Relaxed structures from a DFT study of Mg on Ga's site at the As core of the 90° Shockley partial in GaAs (F-43m)

They can include metastable forms and reference structures, such as a clean host or a free molecule. Learned potentials proposed many of the starting structures, and made any amorphous part.

The defect in the dipole's cell (As288Ga287Mg, charge -1), relaxed in r2SCAN:
576
Lattice="19.6274 -19.6999 0.0151 21.968 19.6999 -0.0305 0 0 16.0337" pbc="T T T"
Ga 22.722 -15.994 0.009
As 15.677 -13.53 0.011
As 22.624 -13.538 0.006
Ga 17.999 -12.71 0.012
As 17.965 -10.251 0.009
As 10.979 -10.246 0.022
Ga 20.286 -9.436 0.006
As 20.308 -6.978 0.012
Ga 22.623 -6.156 0.01
Ga 29.53 -6.221 0.035
Ga 8.595 -6.11 0.016
Ga 15.702 -6.14 0
As 29.557 -3.752 0
As 8.502 -3.655 0.016
As 22.765 -3.695 0.001
Ga 3.808 -2.862 0.014
Ga 18.194 -2.871 -0.001
As 18.539 -0.426 -0.002
Ga 1.102 0.417 0.021
As 35.442 2.828 0.005
As 21.146 2.869 -0.006
Ga 16.644 3.748 -0.002
Ga 23.476 3.708 -0.008
Ga 37.753 3.711 -0.011
As 30.6 6.115 0.033
As 16.713 6.182 0.003
As 23.584 6.164 -0.003
Ga 19.005 6.989 -0.003
Ga 25.911 6.982 0.002
Ga 32.937 6.965 0
As 12.145 9.382 0.001
As 19.025 9.435 0.001
As 25.947 9.442 -0.002
Ga 14.432 10.199 0.031
Ga 21.32 10.265 -0.007
Ga 28.272 10.267 0.01
As 21.283 12.72 -0.011
As 28.246 12.731 -0.007
Ga 16.707 13.46 0.002
Ga 23.583 13.546 -0.013
As 23.471 16.001 -0.022
Ga 18.843 16.797 -0.02
As 3.445 -0.412 0.077
Ga 7.909 0.402 0.057
Ga 30.585 3.63 0.089
As 14.436 12.638 0.088
Ga 31.865 -3.027 0.208
Ga 13.891 0.615 0.267
As 32.428 -0.631 0.726
Ga 11.646 0.608 1.301
As 34.721 -0.619 1.743
Ga 12.176 -6.046 1.942
As 12.241 -3.565 1.85
As 28.791 -0.474 1.946
Ga 24.333 0.425 1.929
As 10.971 2.928 1.893
Ga 8.708 7.015 1.942
As 16.979 -16.815 2.012
Ga 19.285 -15.984 2.015
As 19.17 -13.532 2.012
As 26.048 -13.503 1.986
Ga 14.469 -12.742 2.016
Ga 21.477 -12.713 2.009
As 14.463 -10.26 2.01
As 21.44 -10.259 2.006
As 28.308 -10.255 1.984
Ga 30.622 -9.514 2.002
Ga 9.815 -9.383 2.03
Ga 16.799 -9.433 2.015
Ga 23.745 -9.432 2.003
As 30.609 -7.087 2.03
As 16.833 -6.965 2.021
As 23.768 -6.98 2.004
As 9.826 -6.892 2.016
Ga 19.169 -6.154 2.015
Ga 26.08 -6.181 1.99
As 5.024 -3.665 2.026
As 19.306 -3.693 2.016
As 26.168 -3.72 1.994
Ga 35.101 -3.042 2.008
Ga 21.646 -2.86 2
Ga 28.475 -2.939 2
Ga 14.686 -2.81 1.976
As 21.976 -0.41 1.983
Ga 17.505 0.408 2.029
Ga 39.267 0.431 1.972
As 4.238 2.875 1.998
As 17.721 2.865 2.001
As 24.639 2.874 1.987
Ga 34.15 3.575 2.01
Ga 20.023 3.696 2.001
Ga 27.009 3.678 1.999
Ga 6.494 3.758 1.959
Ga 13.218 3.808 1.97
As 27.087 6.147 2.002
As 34.098 6.077 1.995
As 13.279 6.221 2.007
As 20.131 6.151 2.001
Ga 15.58 6.977 2.011
Ga 22.437 6.988 2.001
Ga 29.434 6.952 2.042
As 15.589 9.412 2.028
As 22.474 9.446 1.999
As 29.461 9.439 2.015
Ga 17.875 10.236 2.009
Ga 24.787 10.277 2
As 17.849 12.684 2.014
As 24.764 12.737 1.994
Ga 20.126 13.523 2
Ga 27.08 13.575 2
As 20.004 15.977 1.984
Ga 22.282 16.818 1.981
As 21.955 19.275 1.986
Ga 32.895 -6.31 2.119
Ga 7.345 -2.787 2.063
As 15.215 -0.403 2.057
Ga 4.647 0.427 2.064
As 31.705 2.774 2.139
As 32.851 -3.876 2.237
As 7.03 -0.335 2.201
Ga 31.034 0.394 2.455
As 11.757 -0.361 3.632
Ga 11.193 -2.748 3.912
As 38.071 -0.43 3.915
Ga 27.648 0.404 3.9
Ga 35.685 0.411 3.881
Ga 9.861 3.802 3.922
As 9.848 6.233 3.94
As 20.439 -16.821 4.018
Ga 22.732 -15.991 4.021
As 15.674 -13.542 4.015
As 22.62 -13.542 4.014
Ga 17.998 -12.718 4.014
Ga 24.914 -12.718 4.006
As 10.978 -10.258 4.027
As 17.97 -10.259 4.013
As 24.868 -10.272 4.007
Ga 27.167 -9.476 3.997
Ga 13.301 -9.385 4.005
Ga 20.291 -9.441 4.01
As 20.325 -6.984 4.009
As 27.157 -7.043 4.004
As 13.317 -6.896 3.983
Ga 29.47 -6.339 4.013
Ga 22.643 -6.157 4.006
Ga 15.673 -6.109 4.02
Ga 8.673 -5.995 4.027
As 29.456 -3.92 3.998
As 36.234 -3.772 4.032
As 22.762 -3.7 4.001
As 15.777 -3.643 4.029
As 8.7 -3.488 4.03
Ga 3.784 -2.872 4.019
Ga 25.08 -2.881 3.996
Ga 18.162 -2.85 4.016
As 3.442 -0.418 4.017
As 25.349 -0.424 3.971
Ga 1.124 0.424 3.995
Ga 14.059 0.387 4.046
Ga 20.877 0.419 4.021
As 28.148 2.832 4.024
As 14.292 2.856 3.955
As 21.158 2.871 4.002
As 35.412 2.856 3.997
As 7.575 3 3.988
Ga 16.585 3.676 4.001
Ga 23.489 3.704 3.995
Ga 37.75 3.699 3.978
As 16.688 6.13 4.011
As 23.597 6.167 4
Ga 32.938 6.948 4.009
Ga 12.142 7.009 4.002
Ga 18.985 6.956 4.005
Ga 25.924 6.997 4.001
As 12.134 9.435 4.01
As 19.019 9.408 4.007
As 25.969 9.465 4.001
Ga 14.442 10.188 4.038
Ga 21.313 10.25 4.005
Ga 28.3 10.309 4.01
As 21.284 12.706 4
As 28.306 12.792 3.999
Ga 16.693 13.476 4.019
Ga 23.58 13.536 3.997
As 23.456 15.99 3.987
Ga 18.847 16.816 3.981
As 18.527 -0.407 4.074
Ga 30.567 3.614 4.134
As 30.594 6.102 4.074
As 14.43 12.618 4.081
Ga 31.666 -3.052 4.244
Ga 8.071 0.611 4.287
As 31.152 -0.642 4.773
Ga 10.31 0.6 5.325
As 28.848 -0.624 5.761
As 34.771 -0.484 5.929
Ga 39.245 0.419 5.929
As 10.942 2.921 5.904
As 16.956 -16.824 6.016
Ga 19.27 -15.996 6.02
As 19.16 -13.54 6.021
As 26.046 -13.501 6.025
Ga 14.505 -12.701 6.019
Ga 21.47 -12.722 6.02
As 21.431 -10.267 6.017
As 28.311 -10.258 6.003
As 14.481 -10.233 6.005
Ga 30.617 -9.488 6.03
Ga 9.816 -9.387 6.03
Ga 16.813 -9.424 6.014
Ga 23.736 -9.443 6.011
As 30.606 -7.058 6.021
As 16.846 -6.965 6.006
As 23.753 -6.994 6.012
As 9.826 -6.897 6.029
Ga 19.179 -6.154 6.008
Ga 26.065 -6.209 6.019
Ga 12.172 -6.049 6.008
As 26.128 -3.76 6.011
As 4.999 -3.695 6.015
As 19.316 -3.698 6.006
As 12.228 -3.563 6.005
Ga 28.43 -3.034 5.992
Ga 35.073 -2.952 6.02
Ga 21.655 -2.866 6.007
Ga 7.306 -2.806 6.014
As 21.991 -0.418 6.016
Ga 24.31 0.437 5.997
As 4.234 2.88 6.013
As 17.7 2.861 6.012
As 24.622 2.885 6.007
Ga 13.237 3.699 5.965
Ga 20.017 3.685 6.005
Ga 26.976 3.709 5.998
Ga 34.23 3.69 6.039
Ga 6.5 3.76 6.018
As 13.265 6.144 5.983
As 20.126 6.144 6.01
As 27.076 6.169 6.011
As 34.151 6.154 6.011
Ga 8.713 7.005 5.963
Ga 15.559 6.951 6.015
Ga 22.436 6.976 6.005
Ga 29.419 6.98 6.049
As 15.582 9.392 6.036
As 22.471 9.435 6.008
As 29.455 9.456 6.022
Ga 17.873 10.215 6.009
Ga 24.784 10.262 6.006
As 17.856 12.662 6.003
As 24.754 12.72 6.001
Ga 20.126 13.528 5.999
Ga 27.067 13.552 5.998
As 20.005 15.987 5.989
Ga 22.286 16.828 5.99
As 21.972 19.287 5.965
Ga 32.902 -6.3 6.094
Ga 14.642 -2.782 6.056
As 6.749 -0.398 6.093
Ga 4.469 0.418 6.055
Ga 17.329 0.416 6.072
As 32.862 -3.863 6.177
As 14.935 -0.334 6.198
As 31.905 2.823 6.153
Ga 32.543 0.437 6.467
As 10.199 -0.385 7.636
Ga 10.815 -2.771 7.913
As 25.51 -0.422 7.936
Ga 27.899 0.434 7.889
Ga 35.923 0.387 7.885
Ga 9.874 3.773 7.925
As 20.429 -16.824 8.027
Ga 22.722 -15.994 8.027
As 15.676 -13.531 8.027
As 22.624 -13.538 8.024
Ga 17.998 -12.71 8.027
Ga 24.908 -12.675 8.018
As 17.965 -10.251 8.023
As 10.979 -10.247 8.038
As 24.881 -10.233 8.017
Ga 13.313 -9.412 8.014
Ga 20.285 -9.436 8.021
Ga 27.189 -9.431 8.012
As 20.308 -6.978 8.015
As 27.205 -6.985 8.024
As 13.352 -6.94 7.99
Ga 22.622 -6.156 8.01
Ga 29.527 -6.218 8.023
Ga 8.595 -6.11 8.034
Ga 15.702 -6.14 8.016
As 36.227 -3.8 8.005
As 8.502 -3.655 8.034
As 15.833 -3.685 8.011
As 22.763 -3.695 8.013
As 29.554 -3.748 8.037
Ga 3.808 -2.862 8.031
Ga 18.194 -2.871 8.017
Ga 25.088 -2.87 8.014
As 18.539 -0.426 8.017
As 38.221 -0.437 7.965
Ga 1.102 0.417 8.039
Ga 20.861 0.418 8.001
As 35.44 2.826 8.021
As 7.63 2.88 7.998
As 21.146 2.869 8.013
As 28.184 2.872 7.977
As 14.362 2.996 8.008
Ga 16.644 3.748 8.017
Ga 23.476 3.708 8.01
Ga 37.751 3.71 8.005
As 30.6 6.113 8.047
As 9.842 6.204 7.963
As 16.713 6.182 8.023
As 23.584 6.164 8.015
Ga 12.147 6.96 7.981
Ga 19.005 6.989 8.015
Ga 25.911 6.982 8.019
Ga 32.937 6.964 8.017
As 12.146 9.379 7.987
As 19.025 9.436 8.02
As 25.947 9.442 8.016
Ga 14.432 10.199 8.037
Ga 21.32 10.265 8.011
Ga 28.272 10.267 8.028
As 21.283 12.72 8.009
As 28.246 12.731 8.012
Ga 16.705 13.457 7.996
Ga 23.583 13.546 8.005
As 23.471 16.001 7.995
Ga 18.844 16.797 7.996
As 3.444 -0.412 8.094
Ga 7.908 0.401 8.074
Ga 30.586 3.627 8.102
As 14.434 12.638 8.072
Ga 31.863 -3.029 8.242
Ga 13.891 0.615 8.286
As 32.424 -0.632 8.748
Ga 11.646 0.61 9.319
As 34.719 -0.623 9.76
As 30.646 -7.107 9.947
As 12.242 -3.565 9.868
Ga 24.336 0.423 9.949
As 10.971 2.93 9.911
As 16.976 -16.817 10.028
Ga 19.282 -15.986 10.032
As 19.166 -13.535 10.028
As 26.047 -13.505 10.005
Ga 14.47 -12.741 10.033
Ga 21.473 -12.716 10.025
As 14.464 -10.259 10.026
As 21.434 -10.263 10.021
As 28.311 -10.248 10.012
Ga 30.633 -9.502 9.985
Ga 9.816 -9.382 10.046
Ga 16.8 -9.433 10.031
Ga 23.737 -9.434 10.024
As 16.836 -6.965 10.035
As 23.74 -6.982 10.004
As 9.828 -6.891 10.033
Ga 19.174 -6.155 10.028
Ga 26.047 -6.191 10.027
Ga 12.178 -6.046 9.96
As 5.023 -3.665 10.043
As 19.308 -3.695 10.032
As 26.171 -3.724 10.011
Ga 35.093 -3.047 10.024
Ga 21.649 -2.863 10.018
Ga 28.474 -2.904 10.041
Ga 14.687 -2.809 9.995
As 21.979 -0.413 10
As 28.789 -0.448 9.953
Ga 17.506 0.409 10.048
Ga 39.265 0.429 9.989
As 4.237 2.873 10.016
As 17.72 2.866 10.021
As 24.641 2.874 10.003
Ga 34.151 3.578 10.026
Ga 20.023 3.697 10.02
Ga 27.011 3.677 10.014
Ga 6.493 3.757 9.976
Ga 13.214 3.819 9.986
As 27.088 6.146 10.017
As 34.099 6.079 10.012
As 13.27 6.235 10.019
As 20.13 6.152 10.02
Ga 8.704 7.026 9.962
Ga 15.573 6.984 10.026
Ga 22.436 6.988 10.019
As 15.579 9.418 10.043
As 22.472 9.446 10.018
As 29.462 9.438 10.031
Ga 17.867 10.239 10.024
Ga 24.785 10.275 10.018
As 17.832 12.687 10.025
As 24.761 12.736 10.013
Ga 20.114 13.522 10.014
Ga 27.078 13.575 10.018
As 20.001 15.976 10.001
Ga 22.279 16.816 9.997
As 21.952 19.272 10.001
Ga 32.892 -6.325 10.104
Ga 7.344 -2.787 10.08
As 15.215 -0.401 10.076
Ga 4.646 0.426 10.082
Ga 29.436 6.951 10.058
As 7.03 -0.335 10.219
As 31.708 2.78 10.154
As 32.848 -3.885 10.263
Ga 31.032 0.404 10.477
As 11.757 -0.359 11.649
Ga 11.193 -2.746 11.929
As 38.068 -0.431 11.932
Ga 27.652 0.411 11.922
Ga 35.682 0.412 11.897
Ga 9.859 3.808 11.94
As 20.432 -16.829 12.035
Ga 22.725 -16.001 12.038
As 22.608 -13.556 12.03
As 15.673 -13.542 12.032
Ga 17.997 -12.719 12.031
Ga 24.898 -12.735 12.023
As 10.98 -10.256 12.043
As 17.968 -10.261 12.029
As 24.846 -10.3 12.023
Ga 27.125 -9.463 12.012
Ga 13.304 -9.383 12.022
Ga 20.289 -9.443 12.027
As 27.071 -7.062 12.019
As 20.322 -6.986 12.026
As 13.322 -6.895 11.999
Mg 29.474 -6.387 12.033
Ga 22.638 -6.161 12.023
Ga 15.68 -6.109 12.037
Ga 8.673 -5.995 12.044
As 29.446 -3.883 11.999
As 36.23 -3.772 12.049
As 22.765 -3.703 12.018
As 15.78 -3.643 12.046
As 8.7 -3.488 12.047
Ga 3.781 -2.874 12.035
Ga 18.165 -2.851 12.033
Ga 25.085 -2.885 12.013
As 3.44 -0.42 12.034
As 25.355 -0.426 11.989
Ga 1.121 0.418 12.012
Ga 20.88 0.417 12.038
As 28.15 2.838 12.042
As 14.288 2.866 11.972
As 21.16 2.87 12.019
As 35.41 2.858 12.014
As 7.575 3 12.005
Ga 16.582 3.682 12.018
Ga 23.491 3.703 12.012
Ga 37.748 3.699 11.995
As 16.681 6.137 12.028
As 9.846 6.238 11.957
As 23.598 6.166 12.017
Ga 12.135 7.03 12.019
Ga 18.98 6.96 12.022
Ga 25.926 6.993 12.018
Ga 32.939 6.951 12.025
As 19.01 9.412 12.023
As 12.119 9.453 12.025
As 25.97 9.463 12.017
Ga 21.306 10.25 12.022
Ga 28.3 10.308 12.027
As 21.273 12.706 12.017
As 28.306 12.791 12.016
Ga 16.675 13.475 12.036
Ga 23.571 13.534 12.013
As 23.453 15.988 12.004
Ga 18.842 16.815 11.998
As 18.53 -0.409 12.091
Ga 14.057 0.395 12.063
As 30.596 6.105 12.09
Ga 14.429 10.198 12.054
As 14.412 12.625 12.097
Ga 30.571 3.618 12.151
Ga 31.639 -3.034 12.258
Ga 8.07 0.612 12.304
As 31.157 -0.617 12.799
Ga 10.31 0.602 13.342
As 28.856 -0.6 13.789
As 34.77 -0.48 13.947
Ga 39.244 0.418 13.945
As 10.941 2.924 13.92
As 16.954 -16.825 14.034
Ga 19.267 -15.998 14.037
As 19.156 -13.543 14.039
As 26.046 -13.502 14.04
Ga 14.508 -12.698 14.036
Ga 21.466 -12.725 14.037
As 21.426 -10.271 14.036
As 14.483 -10.231 14.023
As 28.314 -10.247 14.008
Ga 9.817 -9.387 14.047
Ga 16.815 -9.423 14.032
Ga 23.729 -9.445 14.024
As 16.851 -6.965 14.026
As 23.725 -6.995 14.045
As 9.827 -6.896 14.045
Ga 19.185 -6.155 14.029
Ga 26.033 -6.221 14.014
Ga 12.174 -6.048 14.024
As 26.134 -3.764 14.026
As 4.998 -3.695 14.031
As 19.319 -3.699 14.024
As 12.229 -3.562 14.022
Ga 28.434 -3.012 13.977
Ga 35.062 -2.95 14.034
Ga 21.659 -2.87 14.024
Ga 7.305 -2.806 14.03
As 21.995 -0.421 14.033
Ga 24.315 0.435 14.013
As 4.234 2.878 14.029
As 17.699 2.862 14.027
As 24.625 2.883 14.025
Ga 13.233 3.713 13.984
Ga 20.016 3.685 14.02
Ga 26.979 3.705 14.019
Ga 6.5 3.76 14.035
As 20.125 6.145 14.024
As 13.257 6.16 14.004
As 27.077 6.167 14.031
As 34.154 6.16 14.029
Ga 8.71 7.018 13.977
Ga 15.553 6.958 14.034
Ga 22.435 6.976 14.02
As 22.469 9.435 14.022
As 29.456 9.457 14.039
Ga 17.864 10.219 14.029
Ga 24.782 10.261 14.021
As 17.84 12.665 14.026
As 24.751 12.719 14.015
Ga 20.114 13.527 14.018
Ga 27.066 13.551 14.013
As 20.002 15.986 14.006
Ga 22.283 16.826 14.007
As 21.97 19.285 13.983
Ga 30.628 -9.475 14.076
As 30.651 -7.075 14.134
Ga 32.909 -6.311 14.144
Ga 14.643 -2.781 14.072
As 6.749 -0.398 14.11
Ga 4.468 0.416 14.072
Ga 17.33 0.417 14.086
Ga 34.233 3.698 14.057
Ga 29.42 6.98 14.066
As 15.572 9.399 14.053
As 32.856 -3.866 14.182
As 14.936 -0.333 14.213
As 31.909 2.839 14.175
Ga 32.547 0.456 14.487
As 10.199 -0.385 15.652
Ga 10.815 -2.771 15.928
Ga 27.907 0.429 15.913
Ga 35.925 0.389 15.9
Ga 9.874 3.774 15.941
As 20.429 -16.824 16.043
Ga 24.908 -12.675 16.03
As 24.882 -10.233 16.03
Ga 13.313 -9.412 16.031
Ga 27.19 -9.43 16.013
As 27.207 -6.984 16.022
As 13.352 -6.94 16.007
As 36.225 -3.798 16.02
As 15.833 -3.685 16.027
Ga 25.091 -2.869 16.018
As 25.514 -0.421 15.955
As 38.222 -0.437 15.983
Ga 20.861 0.418 16.015
As 7.63 2.88 16.015
As 28.185 2.869 16.004
As 14.362 2.996 16.021
As 9.842 6.205 15.975
Ga 12.147 6.962 16.018
